Relaxed structures from a DFT study of these cases:
- Ni in place of one Rh atom in the top plane of the stepped Rh(211) surface
- Ni in place of one Rh atom 0.7 Å below the stepped Rh(211) surface
- Ni in place of one Rh atom 2.2 Å below the stepped Rh(211) surface
- Ni in place of one Rh atom 4.5 Å below the stepped Rh(211) surface

They can include metastable forms, forms that only their symmetry keeps from distorting, and reference structures, such as a clean host or a free molecule. Many lattices were held, and may come from another functional. Learned potentials proposed many of the starting structures, and made any amorphous part.

A slab (1 Ni and 55 Rh atoms), relaxed in rev-vdW-DF2 with the first 16 atoms held:
56
Lattice="8.5123 0 0 -1.7025 8.3403 0 0 0 23.6" pbc="T T F"
Rh 4.256 1.738 5.5
Rh 5.959 3.823 5.5
Rh -0.851 5.908 5.5
Rh 0.851 7.993 5.5
Rh 6.81 1.39 6.277
Rh 0 3.475 6.277
Rh 1.702 5.56 6.277
Rh 3.405 7.645 6.277
Rh 0.851 1.042 7.054
Rh 2.554 3.128 7.054
Rh 4.256 5.213 7.054
Rh 5.959 7.298 7.054
Rh 3.405 0.695 7.831
Rh 5.107 2.78 7.831
Rh 6.81 4.865 7.831
Rh 0 6.95 7.831
Rh 5.978 0.332 8.577
Rh 7.68 2.417 8.577
Rh 0.869 4.503 8.581
Rh 2.571 6.588 8.581
Rh 1.713 2.075 9.378
Rh 3.415 4.162 9.378
Rh 5.119 6.247 9.378
Rh -1.692 8.332 9.379
Rh 4.265 1.73 10.139
Rh 5.968 3.815 10.139
Rh -0.843 5.9 10.141
Rh 0.86 7.987 10.141
Rh 6.814 1.387 10.904
Rh 0.005 3.472 10.901
Rh 1.703 5.56 10.91
Rh 3.409 7.642 10.901
Rh 0.851 1.042 11.7
Rh 2.552 3.129 11.696
Rh 4.254 5.214 11.696
Rh 5.959 7.298 11.7
Rh 3.398 0.703 12.448
Rh 5.099 2.787 12.448
Rh 6.801 4.871 12.448
Rh -0.01 6.958 12.45
Rh 5.978 0.337 13.216
Rh 7.675 2.415 13.216
Rh 0.86 4.505 13.218
Rh 2.568 6.597 13.218
Rh 1.713 2.078 14.053
Rh 3.42 4.158 14.064
Rh 5.117 6.246 14.053
Rh -1.699 8.338 14.063
Rh 4.263 1.736 14.729
Rh 5.961 3.816 14.729
Rh -0.854 5.904 14.737
Rh 0.855 7.996 14.737
Ni 6.743 1.445 15.33
Rh -0.04 3.498 15.439
Rh 1.663 5.592 15.444
Rh 3.375 7.681 15.439

A slab (1 Ni and 55 Rh atoms), relaxed in rev-vdW-DF2 with the first 16 atoms held:
56
Lattice="8.5123 0 0 -1.7025 8.3403 0 0 0 23.6" pbc="T T F"
Rh 4.256 1.738 5.5
Rh 5.959 3.823 5.5
Rh -0.851 5.908 5.5
Rh 0.851 7.993 5.5
Rh 6.81 1.39 6.277
Rh 0 3.475 6.277
Rh 1.702 5.56 6.277
Rh 3.405 7.645 6.277
Rh 0.851 1.042 7.054
Rh 2.554 3.128 7.054
Rh 4.256 5.213 7.054
Rh 5.959 7.298 7.054
Rh 3.405 0.695 7.831
Rh 5.107 2.78 7.831
Rh 6.81 4.865 7.831
Rh 0 6.95 7.831
Rh 5.976 0.333 8.579
Rh 7.681 2.418 8.576
Rh 0.869 4.503 8.58
Rh 2.572 6.586 8.576
Rh 1.713 2.075 9.378
Rh 3.417 4.162 9.378
Rh 5.118 6.247 9.378
Rh -1.692 8.332 9.378
Rh 4.264 1.731 10.141
Rh 5.968 3.817 10.138
Rh -0.847 5.904 10.145
Rh 0.859 7.985 10.138
Rh 6.815 1.388 10.9
Rh 0.002 3.475 10.904
Rh 1.704 5.558 10.904
Rh 3.408 7.641 10.9
Rh 0.853 1.04 11.699
Rh 2.552 3.129 11.698
Rh 4.259 5.211 11.699
Rh 5.957 7.299 11.702
Rh 6.797 4.872 12.449
Rh -0.009 6.961 12.449
Rh 3.406 0.703 12.451
Rh 5.099 2.777 12.451
Rh 5.959 0.347 13.201
Rh 7.684 2.417 13.217
Rh 0.862 4.509 13.22
Rh 2.574 6.583 13.217
Rh 1.725 2.075 14.048
Rh 3.419 4.15 14.048
Rh 5.113 6.251 14.07
Rh -1.698 8.336 14.07
Ni 4.247 1.745 14.674
Rh 5.953 3.816 14.721
Rh -0.85 5.907 14.735
Rh 0.857 8 14.721
Rh 6.705 1.423 15.427
Rh -0.045 3.5 15.449
Rh 1.669 5.599 15.449
Rh 3.352 7.742 15.427

A slab (1 Ni and 55 Rh atoms), relaxed in rev-vdW-DF2 with the first 16 atoms held:
56
Lattice="8.5123 0 0 -1.7025 8.3403 0 0 0 23.6" pbc="T T F"
Rh 4.256 1.738 5.5
Rh 5.959 3.823 5.5
Rh -0.851 5.908 5.5
Rh 0.851 7.993 5.5
Rh 6.81 1.39 6.277
Rh 0 3.475 6.277
Rh 1.702 5.56 6.277
Rh 3.405 7.645 6.277
Rh 0.851 1.042 7.054
Rh 2.554 3.128 7.054
Rh 4.256 5.213 7.054
Rh 5.959 7.298 7.054
Rh 3.405 0.695 7.831
Rh 5.107 2.78 7.831
Rh 6.81 4.865 7.831
Rh 0 6.95 7.831
Rh 5.979 0.331 8.579
Rh 7.676 2.416 8.583
Rh 0.866 4.506 8.577
Rh 2.573 6.591 8.583
Rh 1.713 2.077 9.377
Rh 3.415 4.161 9.377
Rh 5.117 6.25 9.379
Rh -1.695 8.332 9.379
Rh 4.269 1.727 10.141
Rh 5.967 3.816 10.139
Rh -0.847 5.904 10.143
Rh 0.859 7.986 10.138
Rh 6.817 1.385 10.913
Rh 0.004 3.474 10.9
Rh 1.704 5.557 10.9
Rh 3.411 7.639 10.913
Rh 0.852 1.042 11.694
Rh 2.556 3.126 11.699
Rh 4.257 5.212 11.694
Rh 5.949 7.306 11.706
Rh 3.41 0.697 12.445
Rh 5.106 2.775 12.445
Rh 6.798 4.876 12.442
Rh -0.013 6.959 12.442
Ni 5.975 0.334 13.164
Rh 7.667 2.42 13.205
Rh 0.864 4.507 13.214
Rh 2.568 6.599 13.205
Rh 8.504 0.002 14.05
Rh 5.104 6.263 14.05
Rh 1.717 2.077 14.064
Rh 3.416 4.157 14.064
Rh 4.28 1.718 14.697
Rh 5.956 3.834 14.719
Rh -0.855 5.911 14.727
Rh 0.839 7.993 14.719
Rh 6.765 1.4 15.388
Rh -0.042 3.496 15.439
Rh 1.674 5.597 15.439
Rh 3.386 7.687 15.388

A slab (1 Ni and 55 Rh atoms), relaxed in rev-vdW-DF2 with the first 16 atoms held:
56
Lattice="8.5123 0 0 -1.7025 8.3403 0 0 0 23.6" pbc="T T F"
Rh 4.256 1.738 5.5
Rh 5.959 3.823 5.5
Rh -0.851 5.908 5.5
Rh 0.851 7.993 5.5
Rh 6.81 1.39 6.277
Rh 0 3.475 6.277
Rh 1.702 5.56 6.277
Rh 3.405 7.645 6.277
Rh 0.851 1.042 7.054
Rh 2.554 3.128 7.054
Rh 4.256 5.213 7.054
Rh 5.959 7.298 7.054
Rh 3.405 0.695 7.831
Rh 5.107 2.78 7.831
Rh 6.81 4.865 7.831
Rh 0 6.95 7.831
Rh 5.986 0.337 8.592
Rh 7.677 2.407 8.592
Rh 0.868 4.501 8.574
Rh 2.574 6.589 8.574
Rh 0.001 -0.001 9.381
Rh 1.717 2.076 9.377
Rh 3.419 4.159 9.375
Rh 5.12 6.242 9.377
Rh 4.283 1.726 10.14
Rh 5.975 3.799 10.14
Rh -0.845 5.904 10.133
Rh 0.856 7.988 10.133
Ni 6.816 1.385 10.893
Rh 0.001 3.472 10.894
Rh 1.705 5.558 10.896
Rh 3.408 7.644 10.894
Rh 0.834 1.05 11.682
Rh 2.554 3.127 11.689
Rh 4.256 5.213 11.689
Rh 5.948 7.314 11.682
Rh 3.388 0.706 12.433
Rh 5.107 2.78 12.428
Rh 6.796 4.88 12.433
Rh -0.013 6.961 12.435
Rh 5.97 0.353 13.179
Rh 7.658 2.421 13.179
Rh 0.862 4.507 13.202
Rh 2.566 6.594 13.202
Rh 1.71 2.075 14.045
Rh 3.417 4.16 14.038
Rh 5.118 6.25 14.045
Rh -1.696 8.335 14.042
Rh 4.255 1.741 14.721
Rh 5.955 3.823 14.721
Rh -0.849 5.907 14.719
Rh 0.853 7.991 14.719
Rh 6.77 1.423 15.424
Rh -0.043 3.496 15.419
Rh 1.672 5.585 15.435
Rh 3.376 7.683 15.419
